Relaxed surfaces of AlAsO3 (R-3)

Miller indices refer to the conventional cell with roughly a = 4.8 Å, c = 20.6 Å. A slab's termination, or an adsorbate's site, needn't be the most stable one. Unless it was free, the lattice is the bulk crystal's, which may come from another functional.

A (0001) slab (8 Al, 8 As and 24 O atoms), relaxed in r2SCAN+rVV10 with the first 12 atoms held:
40
Lattice="4.7484 0 0 -2.3742 4.1122 0 0 0 36.6155" pbc="T T F"
Al 0 0 15.147
Al 2.374 1.371 15.151
O 3.177 0.015 16.187
O 0.799 1.354 16.187
O 3.147 2.743 16.187
As 0 2.741 17.02
As 2.374 1.371 19.595
O -0.773 1.369 20.429
O 1.575 2.759 20.429
O -0.802 4.097 20.429
Al 0 0 21.469
Al 0 2.741 21.464
As 0 0 6.957
O 1.601 0 7.79
O -0.801 1.387 7.79
O 1.574 2.726 7.79
Al 2.374 1.371 8.828
Al 0 2.741 8.83
O 3.147 0.001 9.867
O 0.802 1.387 9.867
O 3.174 2.724 9.867
As 0 0 10.7
As 0 2.741 13.278
O 1.575 0.017 14.111
O 3.946 1.355 14.111
O 1.602 2.74 14.111
O 0.772 1.372 22.504
O -1.572 2.757 22.504
O 0.799 4.095 22.504
As 2.374 1.371 23.338
As 0 0 25.915
O -0.8 1.388 26.749
O 1.572 2.726 26.749
O -0.772 4.111 26.749
Al 2.374 1.371 27.785
Al 0 2.741 27.788
O 3.147 0 28.825
O 0.801 1.387 28.825
O -1.574 2.726 28.825
As 0 0 29.658
